Relaxed structures: amorphous Ge18Se48Te34

A learned potential made each cell by melting and quenching, and DFT then relaxed it at 0 K.

A cell of the glass, with its volume free (Ge18Se48Te34), relaxed in r2SCAN+rVV10:
100
Lattice="14.9185 0 0 0 14.9185 0 0 0 14.9185" pbc="T T T"
Se 0.399 10.415 0.134
Se 7.22 10.652 0.25
Ge 12.955 10.864 0.29
Te 9.276 4.22 0.58
Te 1.011 3.224 0.761
Te 12.805 4.938 0.901
Se 12.71 0.724 1.098
Se 6.238 2.608 1.082
Te 5.917 8.693 1.129
Se 3.508 9.661 1.288
Ge 2.282 7.632 1.547
Se 2.781 1.745 1.813
Te 9.117 6.64 1.783
Se 3.536 5.628 1.943
Ge 8.821 0.441 2.145
Se 0.897 12.813 2.307
Se 6.412 0.622 2.379
Ge 7.865 11.582 2.396
Se 9.692 13.169 2.481
Te 11.88 6.804 2.57
Se 12.388 10.946 2.594
Te 12.585 2.663 2.699
Se 0.453 8.351 2.935
Se 5.806 12.534 3.123
Te 5.444 5.745 3.645
Ge 13.971 12.304 3.712
Te 9.847 2.263 3.786
Te 8.646 9.663 3.944
Te 1.686 1.315 4.104
Te 2.344 13.558 4.251
Se 0.472 4.75 4.505
Se 12.998 14.322 4.522
Ge 0.521 7.09 4.936
Se 3.802 10.339 4.918
Te 4.719 1.914 5.41
Ge 5.646 11.733 5.364
Se 8.445 5.367 5.588
Se 14.671 10.94 5.556
Te 11.037 13.101 5.6
Te 7.562 1.392 5.864
Te 4.408 4.554 5.91
Se 2.565 7.22 6.184
Te 13.27 7.812 6.221
Te 8.063 11.152 6.225
Se 4.898 13.745 6.381
Se 12.256 5.42 6.544
Ge 14.355 4.331 6.625
Se 14.022 2.002 6.898
Te 7.225 7.134 6.945
Te 11.477 2.22 7.223
Te 2.843 9.54 7.181
Te 8.279 3.499 7.412
Ge 14.292 12.273 7.498
Se 1.03 13.992 7.742
Te 9.337 8.537 7.975
Se 12.058 12.969 7.956
Se 0.866 5.132 8.368
Ge 5.168 13.452 8.742
Se 7.312 12.447 9.106
Te 8.925 14.497 9.054
Se 4.696 0.807 9.247
Se 10.598 6.794 9.411
Se 4.449 7.304 9.417
Se 14.893 10.996 9.403
Se 3.736 11.81 9.674
Ge 1.508 12.792 9.74
Te 11.13 2.025 9.983
Te 14.129 4.57 10.24
Te 2.068 7.777 10.188
Se 7.315 5.246 10.464
Te 3.358 3.757 10.645
Te 13.361 0.131 10.846
Se 11.178 10.258 10.8
Te 0.382 2.142 11.029
Ge 5.053 5.699 11.06
Ge 10.548 8.056 11.411
Ge 5.03 0.768 11.602
Te 10.005 14.228 11.616
Se 14.045 8.467 11.743
Se 7.138 1.822 12
Se 2.515 9.602 11.993
Te 1.011 13.943 11.962
Se 5.126 13.488 12.443
Se 8.477 8.258 12.548
Ge 8.109 5.913 12.582
Se 3.532 2.272 12.705
Te 12.415 6.643 12.654
Se 8.718 12.342 12.853
Se 10.082 4.653 13.038
Ge 10.78 11.174 12.981
Se 4.932 6.813 13.141
Ge 0.769 8.757 13.384
Se 12.537 12.642 13.668
Te 14.214 1.782 14.022
Ge 7.07 1.18 14.24
Se 6.53 5.441 14.293
Se 1.279 6.718 14.464
Se 11.094 9.486 14.653
Se 5.629 14.219 14.664
Se 9.391 0.944 14.807

A cell of the glass, with its volume free (Ge18Se48Te34), relaxed in r2SCAN+rVV10:
100
Lattice="14.8801 0 0 0 14.8801 0 0 0 14.8801" pbc="T T T"
Te 5.163 6.143 0.315
Ge 12.887 6.393 0.347
Te 2.758 7.642 0.449
Se 5.101 13.937 0.532
Te 9.291 7.491 0.567
Se 8.41 12.464 0.564
Te 4.115 3.715 0.74
Se 11.786 2.161 1.13
Se 14.548 4.849 1.179
Te 3.82 9.991 1.317
Ge 1.237 14.278 1.31
Se 1.64 1.712 1.627
Se 13.781 13.891 1.63
Ge 7.148 14.099 1.752
Se 8.012 1.405 1.904
Se 11.145 6.372 1.988
Se 11.611 10.991 2.357
Te 8.423 9.043 2.61
Te 14.156 11.06 2.606
Se 2.33 13.025 3.032
Se 7.986 4.886 3.185
Se 14.311 8.588 3.483
Se 5.07 1.953 3.621
Te 3.318 5.752 3.829
Se 6.388 13.434 3.891
Te 6.835 7.237 4.086
Te 13.646 14.873 4.096
Te 12.304 3.991 4.197
Te 5.325 9.87 4.415
Ge 6.474 3.714 4.515
Ge 11.041 11.787 4.536
Se 10.358 14.104 4.495
Te 14.846 3.045 4.607
Se 2.828 9.206 4.612
Te 1.535 14.762 4.717
Te 0.996 5.594 5.206
Ge 8.29 13.215 5.275
Ge 13.241 9.11 5.524
Se 8.989 10.94 5.467
Se 4.982 5.133 5.738
Se 11.159 7.967 5.712
Se 4.29 1.372 5.758
Se 7.941 2.585 6.021
Se 12.809 11.39 6.108
Te 1.961 10.906 6.422
Te 4.11 12.642 6.646
Te 11.348 3.437 6.742
Ge 6.382 1.105 6.968
Se 0.072 8.367 7.046
Te 5.777 10.465 7.064
Se 7.533 13.926 7.422
Te 12.832 14.634 7.375
Se 0.391 3.182 8.116
Te 13.242 4.801 8.115
Te 10.982 8.861 8.107
Te 0.591 13.971 8.073
Se 3.135 6.924 8.16
Se 6.689 5.772 8.806
Se 5.977 1.987 9.133
Se 10.629 6.615 9.281
Ge 0.173 9.221 9.296
Se 7.986 9.313 9.357
Ge 4.956 7.137 9.702
Te 2.396 10.512 9.692
Se 13.37 10.867 9.689
Te 9.615 1.476 9.751
Ge 8.379 7.034 9.899
Te 12.17 0.581 10.033
Ge 2.039 6.098 10.129
Te 4.181 0.489 10.171
Te 1.349 3.598 10.428
Te 5.204 12.831 10.355
Se 5.891 9.203 10.514
Se 14.85 7.234 10.624
Se 0.461 14.161 10.583
Se 10.075 3.852 10.699
Ge 14.601 11.998 11.392
Se 3.835 6.459 11.677
Te 10.923 12.479 11.903
Se 7.135 12.801 12.049
Se 6.258 3.401 12.132
Se 8.09 6.768 12.246
Se 1.539 10.701 12.155
Ge 8.385 4.418 12.316
Te 11.931 8.443 12.316
Se 7.024 1.252 12.743
Te 9.971 10.173 13.135
Se 14.289 1.831 13.182
Se 3.244 2.952 13.219
Se 13.13 12.607 13.178
Se 12.257 5.141 13.283
Se 1.87 14.042 13.911
Se 5.236 10.208 13.996
Te 10.927 0.639 14.127
Ge 1.564 1.568 14.128
Ge 6.335 12.278 14.237
Ge 8.606 1.785 14.489
Te 13.57 8.786 14.487
Ge 13.256 3.431 14.627
Se 8.844 4.123 14.616

A cell of the glass, with its volume free (Ge18Se48Te34), relaxed in r2SCAN+rVV10:
100
Lattice="14.8881 0 0 0 14.8881 0 0 0 14.8881" pbc="T T T"
Se 13.77 8.604 0.149
Ge 10.688 11.479 0.237
Se 8.44 12.298 0.319
Se 4.844 2.001 0.422
Te 6.415 0.002 0.652
Se 12.384 13.013 0.958
Se 13.024 4.896 1.117
Ge 6.633 5.749 1.178
Se 2.59 13.535 1.292
Te 10.47 1.815 1.548
Se 8.476 7.202 1.523
Se 1.528 0.733 1.762
Se 4.58 6.81 1.782
Se 2.483 10.191 1.797
Ge 1.652 4.505 1.949
Ge 13.933 6.981 1.878
Se 10.519 9.98 2.088
Se 14.498 3.434 2.4
Se 7.08 3.752 2.376
Se 1.366 6.792 2.416
Ge 3.591 1.734 2.466
Ge 8.514 11.249 2.464
Ge 4.852 13.291 2.534
Te 8.385 0.493 2.665
Se 6.452 10.083 2.831
Te 0.985 11.884 2.999
Se 3.223 3.799 3.566
Ge 7.604 8.128 3.556
Se 4.587 0.308 4.038
Te 12.835 7.955 4.021
Te 3.391 9.125 4.042
Se 10.086 5.494 4.087
Te 12.608 14.2 4.274
Ge 7.772 4.781 4.425
Se 8.753 12.671 4.374
Se 6.254 6.628 4.814
Te 0.133 9.614 4.804
Se 9.412 8.76 5.01
Se 4.183 11.184 5.28
Te 1.037 1.501 5.497
Te 10.695 0.649 5.9
Se 13.846 3.03 5.957
Te 14.672 13.815 6.006
Se 7.718 3.212 6.14
Te 8.309 10.752 6.112
Te 11.093 4.864 6.346
Te 13.131 11.121 6.36
Te 5.078 2.73 6.724
Se 2.451 11.343 6.889
Te 2.819 7.239 7.158
Te 0.022 7.318 7.5
Te 11.633 7.32 7.491
Te 12.631 1.589 7.727
Te 2.398 1.621 7.832
Te 10.153 13.116 7.999
Se 7.157 8.321 8.065
Te 3.412 9.549 8.491
Se 14.29 10.353 8.566
Se 7.307 0.574 9.033
Te 5.046 4.292 8.998
Se 14.34 4.587 8.993
Te 8.102 6.063 8.991
Se 9.812 3.554 9.437
Se 10.445 10.818 9.374
Se 10.315 7.077 9.711
Se 5.906 11.43 9.778
Se 11.069 14.751 9.854
Te 13.485 12.402 10
Ge 9.218 1.417 10.203
Ge 6.679 9.212 10.184
Te 14.58 2.314 10.287
Te 0.843 13.939 10.319
Te 0.258 6.562 10.44
Se 4.44 2.661 10.856
Se 4.862 7.829 10.887
Ge 6.251 1.105 11.078
Ge 11.543 4.4 11.096
Te 13.172 8.511 11.117
Se 1.954 10.386 11.333
Ge 9.529 10.924 11.529
Se 12.42 2.072 11.705
Se 8.227 8.99 11.97
Ge 6.226 12.313 11.955
Se 8.506 13 12.072
Se 4.901 14.278 12.066
Se 8.191 1.673 12.38
Ge 3.766 9.274 12.435
Se 14.492 5.306 12.805
Se 11.448 10.845 12.948
Te 1.163 13.927 13.073
Te 9.804 4.572 13.22
Ge 13.084 7.098 13.284
Te 0.805 11.221 13.473
Se 2.471 7.643 13.572
Se 6.129 5.451 13.738
Te 5.275 10.816 13.896
Se 11.044 6.546 14.36
Ge 3.949 6.05 14.533
Te 11.76 0.228 14.576
Se 2.502 4.115 14.64

A cell of the glass, with its volume free (Ge18Se48Te34), relaxed in r2SCAN+rVV10:
100
Lattice="15.0083 0 0 0 15.0083 0 0 0 15.0083" pbc="T T T"
Se 6.279 10.545 0.027
Se 8.855 4.45 0.62
Se 13.953 4.496 0.754
Te 5.485 8.27 1.06
Te 2.222 11.26 1.104
Te 13.415 9.565 1.233
Te 3.023 5.097 1.437
Ge 8.254 10.455 1.403
Se 12.633 0.93 1.742
Ge 0.24 12.879 1.696
Se 3.678 0.016 1.886
Se 11.274 7.057 2.012
Te 0.824 8.519 2.166
Ge 0.612 4.85 2.41
Se 13.213 11.833 2.434
Ge 13.169 3.103 2.535
Se 7.813 8.461 2.513
Te 6.401 13.558 2.527
Te 7.003 1.773 2.588
Ge 9.995 5.172 2.608
Se 8.781 12.462 2.582
Te 6.555 4.581 2.674
Se 0.71 14.518 3.345
Te 3.673 11.22 3.43
Ge 4.734 1.181 3.713
Se 14.964 6.668 3.819
Se 0.112 3.04 3.902
Se 11.352 3.734 3.926
Te 13.253 14.787 3.942
Se 8.323 5.483 4.273
Se 10.626 10.056 4.268
Te 11.628 7.738 4.477
Se 3.49 3.001 4.637
Te 2.841 6.797 4.859
Se 5.394 7.33 4.948
Ge 2.372 9.429 4.865
Se 0.067 10.12 5.172
Se 6.749 10.951 5.355
Te 5.2 14.287 5.394
Ge 8.935 10.236 5.966
Se 5.064 3.718 6.246
Ge 5.561 9.181 6.414
Se 3.407 9.926 7.016
Se 9.156 3.101 7.134
Se 10.092 12.03 7.054
Se 13.391 13.159 7.05
Se 3.418 0.278 7.179
Ge 14.929 11.323 7.211
Te 13.582 7.854 7.349
Te 8.835 7.992 7.332
Te 8.36 13.755 7.654
Se 0.136 1.522 7.934
Se 10.897 4.531 7.92
Se 1.828 12.627 7.865
Ge 4.501 2.161 7.999
Ge 0.118 14.195 8.346
Se 6.712 8.791 8.489
Se 6.409 5.148 8.904
Se 14.181 9.824 8.915
Se 11.394 0.826 8.954
Se 6.449 1.28 9.121
Ge 7.775 3.225 9.058
Te 5.127 12.016 9.511
Se 3.122 3.138 9.67
Te 12.574 6.7 9.685
Ge 13.597 1.268 9.765
Ge 11.158 3.035 9.773
Te 7.643 12.91 10.209
Te 10.761 9.857 10.388
Ge 4.792 4.538 10.606
Se 2.485 9.693 10.708
Se 14.6 14.34 10.69
Se 3.648 6.602 10.929
Se 9.143 3.361 11.041
Te 0.039 6.825 11.03
Se 13.137 3.169 11.108
Te 8.804 6.668 11.248
Se 0.861 11.304 11.183
Te 10.969 12.469 11.182
Te 8.316 9.41 11.563
Te 4.58 10.55 11.873
Se 5.838 3.701 12.528
Te 8.114 0.6 12.756
Te 11.112 6.534 12.884
Te 2.788 0.384 13.108
Se 14.586 7.908 13.221
Ge 3.737 6.586 13.311
Te 14.732 10.573 13.412
Ge 9.885 12.346 13.591
Te 7.345 13.082 13.644
Se 2.179 4.922 14.023
Se 10.77 4.313 14.056
Te 6.104 5.97 14.137
Se 0.538 0.865 14.223
Se 3.374 8.734 14.158
Se 11.313 14.127 14.293
Se 14.679 13.715 14.502
Te 10.313 10.078 14.8
Te 4.48 1.519 14.907
Te 9.683 0.985 14.956

A cell of the glass, with its volume free (Ge18Se48Te34), relaxed in r2SCAN+rVV10:
100
Lattice="14.9056 0 0 0 14.9056 0 0 0 14.9056" pbc="T T T"
Se 12.999 3.02 0.042
Ge 11.987 5.167 0.141
Ge 8.64 10.483 0.142
Se 10.142 0.159 0.374
Se 0.471 7.807 0.693
Ge 2.748 8.463 0.737
Te 7.429 8.386 1.147
Ge 11.21 13.014 1.061
Te 0.209 11.896 1.173
Ge 3.792 5.13 1.279
Se 5.833 3.975 1.592
Se 6.151 0.19 1.856
Se 2.448 1.979 1.916
Se 9.563 11.569 2.047
Ge 3.896 11.014 2.078
Se 12.751 5.958 2.257
Ge 4.79 2.039 2.486
Se 6.185 11.444 2.525
Te 9.487 8.294 3.007
Se 3.047 9.027 3.036
Se 2.928 12.984 2.999
Se 12.19 14 2.996
Se 2.597 5.676 3.273
Se 13.088 10.075 3.275
Ge 5.245 13.47 3.354
Se 11.17 2.484 3.523
Te 8.82 5.664 3.488
Ge 11.28 4.805 3.749
Ge 12.752 12.16 4.398
Te 1.344 0.807 4.769
Se 5.319 1.92 4.784
Te 4.508 5.945 5.007
Se 8.851 0.441 5.349
Te 14.775 3.027 5.251
Te 6.919 9.278 5.336
Se 14.863 12.709 5.283
Se 14.2 6.863 5.434
Ge 13.479 9.134 5.461
Te 12.458 1.628 5.749
Se 5.476 13.438 5.71
Te 8.011 12.98 5.781
Te 3.734 3.42 6.137
Te 12.026 5.695 6.114
Te 7.633 3.931 6.274
Se 11.251 9.193 6.33
Te 11.201 11.777 6.534
Se 8.355 7.776 6.744
Te 0.184 10.663 6.865
Te 2.595 7.486 7.214
Te 2.672 0.494 7.256
Se 6.844 6.06 7.532
Se 9.807 3.434 7.559
Te 5.335 10.174 7.581
Ge 9.194 1.059 7.661
Se 2.359 5.146 8.359
Se 10.719 14.515 8.578
Te 13.375 0.856 8.691
Se 7.033 1.268 8.71
Se 0.581 8.201 8.767
Se 13.838 13.21 8.987
Te 1.147 1.793 9.129
Te 4.633 4.239 9.066
Te 13.274 4.433 9.13
Se 9.962 6.948 9.407
Te 12.56 7.017 9.523
Te 6.185 8.651 9.564
Se 7.201 12.465 9.96
Se 2.331 11.515 10.242
Se 4.338 0.011 10.567
Ge 6.702 14.712 10.552
Te 9.082 4.96 10.654
Ge 1.364 9.397 10.699
Te 0.412 13.039 11.08
Se 4.94 5.527 11.335
Se 14.19 3.71 11.461
Se 9.009 9.545 11.621
Se 10.475 2.052 11.836
Se 2.989 8.132 11.88
Ge 8.418 11.836 11.876
Se 10.523 12.973 11.945
Te 1.561 5.986 12.056
Se 14.37 9.536 12.16
Te 5.985 3.452 12.421
Te 3.821 1.769 12.477
Ge 12.664 2.305 12.69
Se 13.387 0.047 12.847
Se 7.387 0.36 12.783
Ge 9.764 0.051 12.94
Te 8.541 6.148 13.129
Ge 14.721 7.452 13.325
Se 12.431 6.799 13.394
Se 10.358 9.687 13.589
Se 7.199 11.978 13.92
Te 1.805 13.195 14.201
Te 0.472 0.656 14.436
Te 12.877 11.512 14.57
Se 3.578 10.467 14.654
Te 2.236 3.615 14.78
Se 9.664 4.62 14.801
Se 4.409 6.967 14.84

A cell of the glass, with its volume free (Ge18Se48Te34), relaxed in r2SCAN+rVV10:
100
Lattice="14.8444 0 0 0 14.8444 0 0 0 14.8444" pbc="T T T"
Ge 13.132 4.83 0.241
Se 7.019 13.203 0.461
Te 12.395 11.698 0.682
Se 4.746 13.92 0.717
Te 0.978 14.606 0.754
Te 2.915 5.499 1.015
Te 8.655 7.769 1.014
Se 4.46 2.312 1.547
Se 14.674 3.442 1.458
Se 5.367 6.096 1.583
Se 12.202 6.383 1.768
Se 10.04 10.946 1.948
Te 6.841 11.118 1.905
Te 8.094 1.246 2.05
Te 0.728 10.538 2.089
Se 3.257 10.321 2.332
Ge 5.713 3.987 2.65
Se 12.235 0.772 2.699
Se 8.06 3.663 2.886
Ge 13.271 2.849 3.27
Te 11.368 4.67 3.482
Se 5.323 13.266 3.672
Te 1.222 13.494 3.807
Ge 3.413 12.021 4.04
Te 2.142 1.323 4.135
Ge 10.557 11.721 4.12
Te 13.953 8.394 4.209
Se 12.878 12.315 4.159
Se 3.011 7.235 4.484
Se 4.574 3.876 4.733
Se 6.285 9.421 4.679
Te 9.107 13.874 4.664
Ge 11.37 0.345 4.886
Se 14.369 5.995 4.958
Te 7.463 7.192 5.07
Te 14.788 2.397 5.368
Te 5.916 1.88 5.794
Ge 4.242 8.803 5.79
Se 10.299 10.111 5.843
Se 11.297 2.457 5.97
Se 12.693 13.628 6.119
Ge 1.564 6.364 6.153
Ge 12.522 9.321 6.203
Se 3.153 10.894 6.177
Te 7.808 3.866 6.771
Se 2.492 4.406 7.127
Se 11.811 7.384 7.357
Se 13.994 10.727 7.452
Te 5.824 12.71 7.506
Ge 7.088 7.806 7.568
Te 3.544 14.218 7.7
Se 4.723 7.855 7.939
Te 7.764 14.644 7.853
Se 1.099 7.786 8.001
Te 10.12 2.351 8.331
Se 5.817 3.412 8.277
Se 7.972 9.856 8.32
Ge 13.785 7.002 8.623
Te 8.608 6.07 8.855
Se 13.716 4.669 8.976
Ge 1.207 4.293 9.118
Se 12.076 0.79 9.406
Se 1.095 1.957 9.618
Ge 13.184 10.338 9.639
Se 11.083 11.386 9.606
Se 3.2 10.81 9.86
Se 3.377 1.831 10.234
Te 2.942 13.311 10.275
Te 6.854 0.557 10.464
Te 6.659 4.926 10.469
Se 13.473 8.183 10.633
Ge 7.68 9.496 10.704
Se 2.351 5.458 10.859
Te 8.543 2.605 11.095
Se 5.702 8.255 11.293
Se 14.643 11.304 11.257
Se 6.952 11.654 11.365
Se 9.63 8.476 11.529
Ge 4.838 10.493 11.56
Te 11.183 0.781 11.763
Se 13.362 13.191 11.849
Ge 11.254 11.974 11.896
Ge 3.015 3.452 11.969
Se 9.58 13.633 12.136
Se 5.124 3.993 12.943
Se 10.109 5.29 12.943
Te 0.396 0.729 12.975
Se 4.512 0.006 13.345
Se 14.134 6.007 13.31
Te 10.923 9.914 13.443
Se 1.551 2.89 13.73
Se 3.99 10.829 13.677
Te 11.259 3.331 14.14
Ge 5.476 1.982 14.258
Te 7.933 5.611 14.309
Se 7.861 1.735 14.404
Te 2.867 7.969 14.474
Te 6.551 9.311 14.649
Te 0.44 12.049 14.623
Te 0.11 8.058 14.698
